Relaxed point defects in Al3CuTeS4 (C2)

Each is one defect in a periodic cell, named by the atoms that it adds and removes. Nearby atoms may have rearranged, and its site needn't be the most stable one. Unless it was free, the lattice is the bulk crystal's, which may come from another functional.

Al in place of one S atom (Al25Cu8S31Te8, charge -2, atomic moments summing to 0.4 μB), relaxed in r2SCAN:
72
Lattice="0 -10.9773 0 0.172 -5.4887 -10.7657 13.3295 -2.7443 -0.1483" pbc="T T T"
Al 13.415 -14.016 -10.874
Al 10.497 -16.401 -10.78
Cu 8.088 -13.654 -10.823
Cu 5.542 -10.898 -10.823
Al 10.509 -10.943 -10.753
Cu 8.117 -8.177 -10.818
S 12.014 -15.166 -9.57
S 12.102 -9.675 -9.575
S 4.233 -12.338 -9.49
S 4.251 -6.821 -9.516
S 6.805 -15.006 -9.396
S 9.298 -12.233 -9.436
Te 1.685 -9.664 -9.405
S 6.808 -9.537 -9.418
S 9.307 -6.729 -9.445
Te 1.7 -15.323 -9.235
Al 5.503 -8.155 -8.18
Al 8.062 -16.393 -8.089
Al 5.505 -13.697 -8.072
Al 8.065 -10.902 -8.09
Al 13.356 -10.941 -8.118
Al 0.321 -13.312 -7.887
Al 2.396 -11.817 -7.663
Te 11.876 -6.989 -7.034
Te 11.854 -12.588 -6.891
S 4.214 -9.494 -6.851
S 6.741 -6.797 -6.85
S 6.745 -12.256 -6.828
S 9.319 -9.566 -6.765
S 9.327 -15.102 -6.733
S 4.243 -14.939 -6.728
S 1.446 -6.918 -6.707
Al 2.963 -13.349 -5.652
Al 0.459 -11.71 -5.728
Al 13.401 -8.394 -5.51
Al 2.978 -8.231 -5.471
Cu 8.034 -13.662 -5.443
Cu 5.418 -10.927 -5.408
Al 10.466 -10.926 -5.424
Cu 8.019 -8.168 -5.438
Al 10.497 -5.457 -5.366
Cu 5.462 -5.428 -5.44
S 12.052 -15.161 -4.208
S 12.028 -9.651 -4.164
S 4.145 -6.862 -4.162
S 9.22 -12.185 -4.084
S 9.234 -6.745 -4.063
S 4.188 -12.317 -4.04
Te 1.62 -9.865 -3.96
S 6.698 -9.509 -4.041
S 6.744 -4.051 -4.034
Te 1.734 -4.286 -3.938
Al 13.333 -5.501 -2.909
Al 5.385 -8.151 -2.779
Al 5.449 -2.672 -2.783
Al 7.949 -10.892 -2.743
Al 0.047 -8.254 -2.73
Al 7.978 -5.431 -2.73
Te 11.675 -12.558 -1.645
Te 11.702 -7.068 -1.602
S 6.688 -12.275 -1.452
S 6.64 -6.778 -1.464
S 9.199 -9.582 -1.392
S 4.159 -9.452 -1.398
S 9.229 -4.118 -1.366
S 4.17 -3.977 -1.437
S 1.327 -1.432 -1.4
S 1.339 -6.96 -1.297
Al 13.318 -2.942 -0.154
Al 2.983 -2.582 -0.212
Cu 5.389 -10.904 -0.061
Al 2.868 -8.252 -0.067

Al in place of one Te atom (Al25Cu8S32Te7, charge +1), relaxed in r2SCAN:
72
Lattice="0 -10.9773 0 0.172 -5.4887 -10.7657 13.3295 -2.7443 -0.1483" pbc="T T T"
Al 13.493 -13.936 -10.839
Al 10.454 -10.89 -10.805
Cu 8.07 -8.143 -10.841
Al 10.612 -16.435 -10.723
Al 0.473 -5.784 -10.515
S 12.056 -9.668 -9.61
S 12.328 -15.335 -9.496
S 6.813 -15.002 -9.48
S 9.257 -12.188 -9.479
S 6.721 -9.496 -9.476
S 4.092 -6.662 -9.491
S 9.318 -6.734 -9.457
S 4.137 -12.275 -9.378
Te 1.786 -9.737 -9.272
Al 2.063 -5.048 -8.535
Al 13.356 -10.94 -8.288
Al 5.524 -13.666 -8.221
Al 5.495 -8.07 -8.183
Al 8.088 -16.355 -8.144
Al 7.994 -10.876 -8.141
Al 0.444 -13.966 -8.006
S 4.056 -15.041 -7.023
Te 11.765 -12.558 -7.031
Te 11.738 -7.036 -7.017
S 6.714 -12.292 -6.87
S 4.258 -9.419 -6.867
S 6.752 -6.725 -6.881
S 9.319 -15.03 -6.784
S 9.288 -9.6 -6.781
S 1.414 -6.797 -6.827
S 1.481 -12.352 -6.711
Al 2.973 -13.662 -5.555
Al 13.387 -13.931 -5.531
Cu 5.462 -10.889 -5.485
Al 13.313 -8.377 -5.508
Al 3.089 -8.121 -5.542
Cu 8.037 -8.128 -5.479
Cu 5.409 -5.372 -5.543
Cu 8.033 -13.617 -5.44
Al 10.392 -10.942 -5.396
Al 10.406 -5.403 -5.402
S 12.013 -15.149 -4.174
S 4.162 -12.36 -4.224
S 12.047 -9.723 -4.184
S 6.793 -9.558 -4.096
S 4.184 -6.801 -4.15
S 9.214 -6.704 -4.07
S 6.669 -4.016 -4.106
S 9.286 -12.26 -4.013
Te 1.726 -9.755 -3.972
Te 1.693 -4.332 -3.914
Al 5.514 -8.171 -2.892
Al 13.328 -5.495 -2.841
Al 7.952 -5.353 -2.77
Al 5.415 -2.637 -2.816
Al 8.021 -10.91 -2.707
Al 0.08 -8.229 -2.665
Te 11.68 -7.091 -1.599
S 6.623 -12.231 -1.475
S 4.182 -9.354 -1.478
S 6.654 -6.768 -1.502
Te 11.936 -12.601 -1.428
S 9.212 -4.039 -1.427
S 4.151 -3.915 -1.412
S 1.38 -1.431 -1.45
S 9.3 -9.615 -1.349
S 1.387 -6.852 -1.345
Al 3.455 -7.511 -0.592
Al 2.882 -2.6 -0.17
Cu 5.352 -10.878 -0.084
Cu 7.957 -8.165 -0.115
Cu 5.227 -5.52 -0.098

Al in place of one Te atom (Al25Cu8S32Te7, charge +3), relaxed in r2SCAN:
72
Lattice="0 -10.9773 0 0.172 -5.4887 -10.7657 13.3295 -2.7443 -0.1483" pbc="T T T"
Al 10.474 -16.432 -10.84
Al 0.182 -11.093 -10.764
Al 10.496 -10.842 -10.805
Al 0.517 -5.622 -10.399
S 12.064 -15.098 -9.647
S 12.16 -9.634 -9.565
S 6.841 -15.016 -9.509
S 9.344 -12.191 -9.484
S 6.765 -9.535 -9.493
S 4.208 -6.766 -9.541
S 9.301 -6.748 -9.499
S 4.149 -12.261 -9.368
Te 1.823 -9.78 -9.253
Al 2.571 -5.461 -8.54
Al 5.555 -13.66 -8.285
Al 13.406 -10.973 -8.267
Al 8.099 -16.367 -8.162
Al 8.038 -10.916 -8.155
Al 5.588 -8.171 -8.131
Al 12.948 -16.083 -7.882
S 3.975 -15.106 -7.124
Te 11.786 -12.542 -7.002
Te 11.666 -7.138 -7.046
S 6.752 -12.343 -6.888
S 4.257 -9.466 -6.88
S 6.776 -6.734 -6.884
S 9.377 -15.056 -6.81
S 1.386 -12.368 -6.784
S 9.302 -9.611 -6.774
S 1.514 -6.862 -6.788
Al 2.894 -13.749 -5.606
Al 13.406 -13.855 -5.465
Cu 8.086 -13.646 -5.451
Cu 5.471 -10.939 -5.536
Al 13.373 -8.384 -5.509
Al 3.15 -8.184 -5.489
Cu 8.038 -8.147 -5.473
Cu 5.467 -5.46 -5.487
Al 10.382 -10.935 -5.362
Al 10.375 -5.401 -5.347
S 4.137 -12.431 -4.353
S 12.024 -15.126 -4.17
S 12.085 -9.72 -4.207
S 6.753 -9.578 -4.144
S 4.182 -6.803 -4.121
S 9.211 -6.734 -4.053
S 6.694 -4.03 -4.137
S 9.304 -12.286 -4
Te 1.796 -9.809 -3.892
Te 1.675 -4.306 -3.88
Al 5.539 -8.174 -2.886
Al 5.393 -2.666 -2.88
Al 7.974 -10.928 -2.766
Al 7.961 -5.354 -2.757
Al 13.344 -5.401 -2.784
Al 0.114 -8.223 -2.674
Te 11.679 -7.029 -1.639
S 6.588 -12.257 -1.527
S 9.25 -9.585 -1.459
S 4.187 -9.344 -1.475
S 6.672 -6.77 -1.491
S 4.149 -3.955 -1.452
Te 11.979 -12.57 -1.387
S 9.24 -4.021 -1.445
S 1.387 -6.859 -1.322
S 1.398 -1.35 -1.332
Al 3.483 -7.488 -0.591
Al 2.879 -2.674 -0.203
Cu 5.387 -10.844 -0.148
Cu 8 -8.146 -0.114
Cu 5.24 -5.53 -0.106
Cu 7.887 -2.666 -0.127

Al in place of one Te atom (Al25Cu8S32Te7, charge -1), loosely relaxed in r2SCAN:
72
Lattice="0 -10.9773 0 0.172 -5.4887 -10.7657 13.3295 -2.7443 -0.1483" pbc="T T T"
Al 3.23 -13.809 -10.777
Al 10.497 -10.908 -10.792
Al 10.586 -16.413 -10.733
Al 0.186 -11.244 -10.728
Al 0.448 -5.74 -10.458
S 4.33 -12.227 -9.613
S 12.086 -9.718 -9.555
S 12.197 -15.218 -9.499
S 6.799 -14.992 -9.465
S 9.279 -12.191 -9.47
S 4.176 -6.746 -9.542
S 6.817 -9.448 -9.436
S 9.314 -6.708 -9.448
Te 1.795 -9.798 -9.285
Al 2.129 -15.346 -9.11
Al 5.485 -13.578 -8.267
Al 13.416 -10.986 -8.236
Al 5.488 -8.082 -8.193
Al 8.058 -16.344 -8.138
Al 0.328 -13.87 -8.069
Al 8.021 -10.876 -8.125
S 3.999 -14.969 -7.094
Te 11.763 -12.569 -6.997
Te 11.768 -7.062 -6.98
S 6.724 -12.273 -6.866
S 4.244 -9.427 -6.864
S 6.732 -6.717 -6.876
S 9.318 -15.04 -6.774
S 9.312 -9.595 -6.764
S 1.418 -12.35 -6.66
S 1.416 -6.914 -6.745
Al 2.959 -13.656 -5.565
Cu 5.354 -5.329 -5.592
Al 13.374 -13.913 -5.468
Cu 5.467 -10.858 -5.48
Al 13.357 -8.455 -5.514
Al 3.037 -8.154 -5.527
Cu 8.029 -8.122 -5.49
Cu 8.032 -13.613 -5.443
Al 10.422 -10.928 -5.379
Al 10.427 -5.419 -5.408
S 4.16 -12.348 -4.242
S 4.166 -6.792 -4.197
S 11.999 -15.159 -4.138
S 12.042 -9.722 -4.143
S 6.771 -9.509 -4.084
S 9.224 -6.705 -4.083
S 6.675 -4.022 -4.12
S 9.278 -12.236 -4.021
Te 1.708 -9.787 -3.886
Te 1.679 -4.34 -3.899
Al 5.462 -8.107 -2.853
Al 13.335 -5.502 -2.811
Al 7.964 -5.364 -2.777
Al 5.41 -2.633 -2.835
Al 7.997 -10.882 -2.73
Al 0.071 -8.231 -2.602
S 4.222 -9.43 -1.562
Te 11.692 -7.113 -1.597
S 6.66 -12.252 -1.508
S 6.694 -6.744 -1.517
S 4.172 -3.937 -1.473
Te 11.878 -12.592 -1.427
S 9.28 -9.602 -1.363
S 9.244 -4.065 -1.421
S 1.36 -1.472 -1.378
S 1.409 -6.951 -1.289
Al 2.937 -2.651 -0.175
Cu 5.354 -10.869 -0.131
Cu 7.947 -8.158 -0.102
Cu 5.446 -5.334 -0.131
Cu 7.951 -2.64 -0.1

Al in place of one Te atom (Al25Cu8S32Te7, charge -3), loosely relaxed in r2SCAN:
72
Lattice="0 -10.9773 0 0.172 -5.4887 -10.7657 13.3295 -2.7443 -0.1483" pbc="T T T"
Al 10.586 -16.353 -10.823
Cu 5.491 -10.922 -10.809
Cu 8.104 -8.126 -10.84
Al 10.574 -10.834 -10.74
Al 2.826 -14.01 -10.577
Al 0.593 -16.115 -10.426
S 12.132 -15.169 -9.594
S 4.193 -12.365 -9.584
S 12.137 -9.597 -9.605
S 9.319 -17.638 -9.503
S 9.313 -12.174 -9.487
S 4.234 -6.81 -9.506
S 6.81 -14.991 -9.446
S 6.797 -9.502 -9.438
Te 1.759 -9.797 -9.324
Al 2.468 -15.793 -8.746
Al 0.602 -14.114 -8.594
Al 13.398 -10.916 -8.317
Al 5.475 -13.589 -8.247
Al 5.51 -8.145 -8.159
Al 8.073 -16.355 -8.138
Al 8.05 -10.887 -8.134
Te 11.853 -6.993 -7.066
Te 11.803 -12.545 -7.023
S 6.741 -12.261 -6.884
S 6.767 -6.765 -6.87
S 9.314 -15.063 -6.753
S 4.289 -14.968 -6.836
S 1.46 -12.431 -6.78
S 9.306 -9.575 -6.783
S 4.237 -9.465 -6.844
S 1.427 -6.989 -6.7
Al 2.977 -13.626 -5.585
Al 13.371 -8.383 -5.591
Cu 8.012 -13.638 -5.453
Cu 5.462 -10.892 -5.462
Al 3.02 -8.214 -5.484
Al 0.12 -11.237 -5.441
Al 10.443 -10.907 -5.42
Cu 8.025 -8.163 -5.441
Al 10.488 -5.47 -5.444
Cu 5.477 -5.431 -5.437
S 12.047 -15.151 -4.198
S 4.151 -12.337 -4.192
S 12.021 -9.645 -4.227
S 4.15 -6.841 -4.158
S 9.219 -12.184 -4.092
S 9.226 -6.697 -4.086
S 6.694 -9.493 -4.042
S 6.717 -4.018 -4.036
Te 1.66 -9.813 -3.884
Te 1.691 -4.304 -3.922
Al 13.31 -10.933 -2.81
Al 5.395 -2.635 -2.799
Al 7.961 -10.865 -2.746
Al 5.361 -8.149 -2.736
Al 7.973 -5.396 -2.727
Al 0.071 -2.665 -2.647
Te 11.729 -12.557 -1.602
Te 11.696 -7.011 -1.642
S 6.645 -12.234 -1.489
S 6.64 -6.742 -1.478
S 9.221 -9.547 -1.416
S 4.096 -9.421 -1.427
S 1.329 -6.907 -1.387
S 9.223 -4.072 -1.383
S 4.161 -3.924 -1.424
S 1.36 -1.367 -1.336
Al 13.275 -8.483 -0.19
Al 2.875 -2.611 -0.18
Cu 5.322 -10.846 -0.108
Cu 7.927 -8.135 -0.089

Al in place of one Te atom (Al25Cu8S32Te7, charge +2, atomic moments summing to 0.4 μB), relaxed in r2SCAN:
72
Lattice="0 -10.9773 0 0.172 -5.4887 -10.7657 13.3295 -2.7443 -0.1483" pbc="T T T"
Al 10.457 -10.872 -10.803
Cu 8.067 -8.14 -10.846
Al 10.569 -16.43 -10.74
Al 0.175 -11.179 -10.712
Al 0.406 -5.699 -10.5
S 12.089 -9.65 -9.576
S 12.321 -15.342 -9.532
S 6.813 -15.003 -9.486
S 9.262 -12.17 -9.476
S 6.713 -9.485 -9.478
S 9.317 -6.741 -9.453
S 4.068 -6.633 -9.488
S 4.129 -12.277 -9.386
Te 1.799 -9.757 -9.258
Al 2.307 -5.175 -8.472
Al 13.37 -10.961 -8.269
Al 5.529 -13.653 -8.246
Al 8.09 -16.351 -8.145
Al 0.356 -13.963 -8.058
Al 7.988 -10.868 -8.139
Al 5.51 -8.082 -8.15
S 4.022 -15.062 -7.033
Te 11.756 -12.562 -7.041
Te 11.748 -7.068 -7.03
S 6.711 -12.301 -6.873
S 4.255 -9.431 -6.869
S 6.749 -6.712 -6.874
S 9.327 -15.027 -6.792
S 1.475 -12.415 -6.766
S 9.286 -9.595 -6.777
S 1.451 -6.809 -6.808
Al 13.391 -13.952 -5.571
Al 2.948 -13.68 -5.536
Cu 5.466 -10.894 -5.491
Al 13.331 -8.377 -5.489
Al 3.109 -8.146 -5.517
Cu 8.036 -8.119 -5.478
Cu 5.405 -5.386 -5.524
Cu 8.035 -13.62 -5.442
Al 10.383 -10.944 -5.394
Al 10.407 -5.395 -5.403
S 12.024 -15.145 -4.191
S 4.16 -12.37 -4.245
S 12.054 -9.727 -4.19
S 6.789 -9.556 -4.105
S 4.174 -6.799 -4.133
S 9.226 -6.705 -4.075
S 6.663 -4.015 -4.107
S 9.284 -12.264 -4.006
Te 1.729 -9.795 -3.985
Te 1.687 -4.321 -3.869
Al 5.522 -8.17 -2.892
Al 13.324 -5.455 -2.813
Al 7.958 -5.351 -2.774
Al 5.412 -2.632 -2.815
Al 8.01 -10.905 -2.711
Al 0.09 -8.243 -2.688
Te 11.681 -7.072 -1.599
S 6.613 -12.224 -1.47
S 4.172 -9.356 -1.495
S 6.656 -6.762 -1.501
Te 11.91 -12.591 -1.442
S 9.289 -9.596 -1.361
S 1.383 -6.872 -1.35
S 9.214 -4.028 -1.43
S 4.145 -3.896 -1.395
S 1.364 -1.375 -1.382
Al 3.464 -7.506 -0.609
Al 2.857 -2.606 -0.159
Cu 5.342 -10.848 -0.101
Cu 7.957 -8.151 -0.104
Cu 5.227 -5.518 -0.102

Al in place of one Te atom (Al25Cu8S32Te7, charge -2, atomic moments summing to 0.4 μB), loosely relaxed in r2SCAN:
72
Lattice="0 -10.9773 0 0.172 -5.4887 -10.7657 13.3295 -2.7443 -0.1483" pbc="T T T"
Al 13.49 -13.992 -10.905
Al 10.579 -16.381 -10.783
Al 10.522 -10.895 -10.775
Al 3.118 -13.89 -10.695
Al 0.393 -5.539 -10.464
S 4.291 -12.279 -9.59
S 12.08 -9.68 -9.566
S 12.146 -15.186 -9.537
S 6.809 -14.984 -9.453
S 9.296 -12.195 -9.472
S 4.217 -6.78 -9.532
S 9.317 -6.68 -9.477
S 6.821 -9.475 -9.438
Te 1.778 -9.801 -9.303
Al 2.176 -15.526 -9.026
Al 0.376 -13.965 -8.263
Al 13.418 -10.955 -8.266
Al 5.495 -13.579 -8.233
Al 5.5 -8.112 -8.189
Al 8.063 -16.346 -8.138
Al 8.046 -10.876 -8.127
Te 11.786 -12.56 -7.008
Te 11.785 -7.046 -7.013
S 4.184 -14.946 -6.935
S 6.748 -12.252 -6.868
S 4.249 -9.446 -6.857
S 6.753 -6.743 -6.88
S 9.32 -15.05 -6.764
S 9.319 -9.581 -6.771
S 1.423 -12.402 -6.717
S 1.427 -6.96 -6.716
Al 2.986 -13.634 -5.572
Al 13.378 -8.423 -5.552
Al 13.407 -13.948 -5.524
Cu 8.029 -13.619 -5.451
Cu 5.464 -10.875 -5.467
Al 3.036 -8.185 -5.507
Cu 8.033 -8.134 -5.472
Cu 5.436 -5.365 -5.518
Al 10.441 -10.915 -5.399
Al 10.451 -5.436 -5.418
S 12.016 -15.155 -4.162
S 4.151 -12.328 -4.2
S 12.048 -9.692 -4.182
S 4.168 -6.811 -4.186
S 9.254 -12.205 -4.057
S 6.743 -9.495 -4.07
S 9.226 -6.697 -4.08
S 6.707 -4.009 -4.074
Te 1.689 -9.809 -3.881
Te 1.698 -4.327 -3.911
Al 13.366 -10.966 -2.773
Al 5.427 -8.116 -2.81
Al 13.36 -5.475 -2.814
Al 7.967 -5.374 -2.753
Al 5.406 -2.628 -2.817
Al 7.979 -10.871 -2.743
Te 11.696 -7.08 -1.613
Te 11.773 -12.584 -1.546
S 6.662 -12.243 -1.501
S 4.19 -9.431 -1.516
S 6.667 -6.734 -1.499
S 4.157 -3.922 -1.459
S 9.247 -9.57 -1.392
S 9.239 -4.074 -1.403
S 1.329 -1.433 -1.355
S 1.383 -6.963 -1.305
Al 2.909 -2.621 -0.173
Cu 5.355 -10.86 -0.117
Cu 7.935 -8.141 -0.1
Cu 5.387 -5.357 -0.096
Cu 7.947 -2.638 -0.09

Al in place of one Cu atom (Al25Cu7S32Te8, charge +2), loosely relaxed in r2SCAN:
72
Lattice="0 -10.9773 0 0.172 -5.4887 -10.7657 13.3295 -2.7443 -0.1483" pbc="T T T"
Al 10.55 -16.388 -10.779
Al 10.513 -10.921 -10.776
Cu 8.128 -8.173 -10.806
S 12.147 -15.144 -9.567
S 12.112 -9.675 -9.556
S 4.326 -6.794 -9.603
S 4.249 -12.322 -9.544
S 9.324 -12.235 -9.454
S 9.334 -6.718 -9.47
S 6.827 -15.028 -9.445
S 6.821 -9.52 -9.446
Te 1.776 -15.324 -9.269
Te 1.829 -9.789 -9.278
Al 13.442 -16.454 -8.203
Al 13.45 -10.967 -8.215
Al 8.129 -16.423 -8.068
Al 5.462 -13.6 -8.138
Al 8.075 -10.898 -8.125
Al 5.595 -8.164 -8.13
Te 11.788 -12.566 -7.018
Te 11.772 -7.068 -7.011
S 6.766 -12.272 -6.869
S 4.258 -9.44 -6.86
S 4.25 -14.97 -6.838
S 9.34 -15.042 -6.777
S 9.333 -9.575 -6.781
S 6.764 -6.748 -6.827
S 1.461 -12.406 -6.738
S 1.459 -6.919 -6.735
Al 3.046 -13.658 -5.521
Cu 8.031 -13.641 -5.456
Cu 5.464 -10.907 -5.489
Al 13.407 -8.437 -5.53
Al 3.058 -8.154 -5.519
Cu 8.057 -8.152 -5.453
Al 0.087 -11.181 -5.38
Al 10.442 -10.911 -5.404
Cu 5.464 -5.395 -5.413
Al 10.432 -5.413 -5.383
S 12.038 -15.145 -4.179
S 4.157 -12.301 -4.152
S 12.036 -9.666 -4.179
S 9.247 -12.216 -4.072
S 6.734 -9.522 -4.084
S 4.152 -6.829 -4.111
S 9.239 -6.712 -4.059
S 6.746 -4.001 -4.042
Te 1.724 -9.802 -3.898
Te 1.712 -4.325 -3.895
Al 13.358 -5.483 -2.85
Al 13.364 -10.975 -2.849
Al 8.05 -10.824 -2.791
Al 5.495 -8.112 -2.842
Al 5.386 -2.672 -2.837
Al 7.985 -5.386 -2.728
Te 11.691 -12.558 -1.638
Te 11.704 -7.076 -1.631
S 6.684 -12.214 -1.465
S 6.664 -6.761 -1.471
S 4.178 -3.967 -1.458
S 9.255 -9.553 -1.382
S 4.212 -9.507 -1.414
S 1.396 -6.941 -1.356
S 9.246 -4.07 -1.38
S 1.364 -1.414 -1.366
Al 2.919 -2.689 -0.192
Al 5.449 -10.88 -0.083
Al 2.913 -8.176 -0.086
Cu 7.953 -8.125 -0.109
Cu 5.377 -5.405 -0.076
Al 13.294 -2.958 -0.148
Al 0.02 -5.682 -0.007
